Relaxed crystal structures

Cs3WAsSe3 (Pnma), relaxed in r2SCAN:
{"group": "Pnma", "cell": {"a": 10.272, "b": 12.002, "c": 10.342}, "sites": [["Cs", "8d", 0.0481, 0.0405, 0.7918], ["Cs", "4c", 0.3543, 0.25, 0.089], ["W", "4c", 0.2797, 0.25, 0.518], ["As", "4c", 0.4863, 0.25, 0.4338], ["Se", "4c", 0.2954, 0.25, 0.7461], ["Se", "8d", 0.17, 0.0868, 0.4508]]}

Cs2Li3WAs3Se (Pc), relaxed in r2SCAN:
{"group": "Pc", "cell": {"a": 6.119, "b": 6.119, "c": 14.754, "beta": 89.72}, "sites": [["W", "2a", 0, -0.0039, 0], ["Li", "2a", 0.5037, 0.0058, 0.0036], ["Li", "2a", 0.0096, 0.4998, 0.0036], ["Li", "2a", 0.501, 0.4971, 0.0005], ["Se", "2a", 0.2323, 0.2296, 0.0961], ["As", "2a", 0.7749, 0.7722, 0.0918], ["As", "2a", 0.2281, 0.7764, 0.9077], ["As", "2a", 0.7814, 0.2231, 0.9076], ["Cs", "2a", 0.2622, 0.7448, 0.2506], ["Cs", "2a", 0.7463, 0.2606, 0.251]]}

Cs2Na3WAs3Se (P21/c), relaxed in r2SCAN:
{"group": "P2_1/n", "cell": {"a": 6.714, "b": 14.822, "c": 13.16, "beta": 90.54}, "sites": [["W", "4e", -0.0119, 0.2477, -0.0041], ["Na", "4e", 0.4905, 0.2419, -0.0001], ["Na", "4e", -0.0056, 0.2475, 0.2609], ["Na", "4e", -0.0062, 0.2466, 0.735], ["Se", "4e", 0.1952, 0.1485, 0.1073], ["As", "4e", 0.7913, 0.1502, 0.892], ["As", "4e", 0.7937, 0.344, 0.0996], ["As", "4e", 0.1909, 0.3433, 0.8954], ["Cs", "4e", 0.7462, -0.0019, 0.1275], ["Cs", "4e", 0.2504, -0.0033, 0.3802]]}

Cs2Li2WAs2Se2 (P2/c), relaxed in r2SCAN:
{"group": "P2/c", "cell": {"a": 6.242, "b": 6.28, "c": 14.19, "beta": 89.55}, "sites": [["W", "2e", 0, -0.0007, 0.25], ["Li", "2e", 0, 0.5068, 0.25], ["Li", "2f", 0.5, 0.0358, 0.25], ["Se", "4g", 0.2146, 0.2253, 0.3498], ["As", "4g", 0.7737, 0.7855, 0.3402], ["Cs", "4g", 0.2667, 0.734, 0.4966]]}

Cs4WAs2Se2 (Ccc2), relaxed in r2SCAN:
{"group": "Ccc2", "cell": {"a": 20.625, "b": 20.396, "c": 14.569}, "sites": [["Cs", "8d", 0.9927, 0.6483, 0.085], ["Cs", "8d", 0.8528, 0.5071, 0.9213], ["Cs", "8d", 0.8594, 0.7179, 0.35], ["Cs", "8d", 0.7759, 0.6364, 0.6605], ["Cs", "8d", 0.9636, 0.8802, 0.1488], ["Cs", "8d", 0.6172, 0.5365, 0.8676], ["Cs", "8d", 0.0965, 0.7493, 0.3478], ["Cs", "8d", 0.7496, 0.4068, 0.6589], ["W", "4c", 0.25, 0.25, 0.0059], ["W", "4b", 0, 0.5, 0.2557], ["W", "8d", 0.8766, 0.8732, 0.5056], ["Se", "8d", 0.8455, 0.7489, 0.1021], ["As", "8d", 0.7489, 0.6567, 0.9141], ["As", "8d", 0.9672, 0.8711, 0.4105], ["Se", "8d", 0.6215, 0.5333, 0.6083], ["Se", "8d", 0.1229, 0.7746, 0.0982], ["As", "8d", 0.7163, 0.3798, 0.9153], ["Se", "8d", 0.9962, 0.5983, 0.3488], ["As", "8d", 0.9068, 0.5037, 0.6658]]}

Cs2Li3WAs3Se (P21/c), relaxed in r2SCAN:
{"group": "P2_1/n", "cell": {"a": 6.153, "b": 14.763, "c": 12.155, "beta": 89.93}, "sites": [["W", "4e", -0.0042, 0.2489, -0.0021], ["Li", "4e", 0.4996, 0.2454, 0.0025], ["Li", "4e", -0.0001, 0.2491, 0.2548], ["Li", "4e", 0.0019, 0.2478, 0.7447], ["Se", "4e", 0.2239, 0.1545, 0.1182], ["As", "4e", 0.7756, 0.1566, 0.8847], ["As", "4e", 0.7778, 0.342, 0.111], ["As", "4e", 0.2197, 0.3412, 0.8866], ["Cs", "4e", 0.7328, -0.0011, 0.1319], ["Cs", "4e", 0.2336, -0.0016, 0.3744]]}

K3WAsSe3 (Pnma), relaxed in r2SCAN:
{"group": "Pnma", "cell": {"a": 9.744, "b": 10.997, "c": 9.632}, "sites": [["K", "8d", 0.0573, 0.0447, 0.7925], ["K", "4c", 0.3682, 0.25, 0.0873], ["W", "4c", 0.2865, 0.25, 0.5183], ["Se", "4c", 0.5091, 0.25, 0.4171], ["As", "4c", 0.3087, 0.25, 0.754], ["Se", "8d", 0.1672, 0.0715, 0.4535]]}

K3WAsSe3 (Pnma), relaxed in r2SCANh:
{"group": "Pnma", "cell": {"a": 9.736, "b": 11, "c": 9.622}, "sites": [["K", "8d", 0.0572, 0.0444, 0.7928], ["K", "4c", 0.3687, 0.25, 0.0878], ["W", "4c", 0.2866, 0.25, 0.5193], ["Se", "4c", 0.509, 0.25, 0.4182], ["As", "4c", 0.3087, 0.25, 0.7541], ["Se", "8d", 0.1676, 0.0719, 0.4543]]}

Cs2LiWAsSe3 (Cc), relaxed in r2SCAN:
{"group": "Cc", "cell": {"a": 6.094, "b": 14.384, "c": 13.356, "beta": 106.24}, "sites": [["W", "4a", 0, 0.8681, 0], ["Li", "4a", 0.499, 0.8643, -0.0059], ["As", "4a", 0.8461, 0.9551, 0.1071], ["Se", "4a", 0.2921, 0.7715, 0.1027], ["Se", "4a", 0.1656, 0.9685, 0.9007], ["Se", "4a", 0.7097, 0.7744, 0.8911], ["Cs", "4a", 0.3284, 0.8766, 0.6449], ["Cs", "4a", 0.6593, 0.8795, 0.3527]]}

Fr3WAsSe3 (Pnma), relaxed in r2SCAN:
{"group": "Pnma", "cell": {"a": 10.508, "b": 12.226, "c": 10.401}, "sites": [["Fr", "8d", 0.0456, 0.0404, 0.7919], ["Fr", "4c", 0.3502, 0.25, 0.0917], ["W", "4c", 0.2773, 0.25, 0.519], ["Se", "4c", 0.4874, 0.25, 0.4344], ["As", "4c", 0.2894, 0.25, 0.7382], ["Se", "8d", 0.169, 0.0895, 0.454]]}
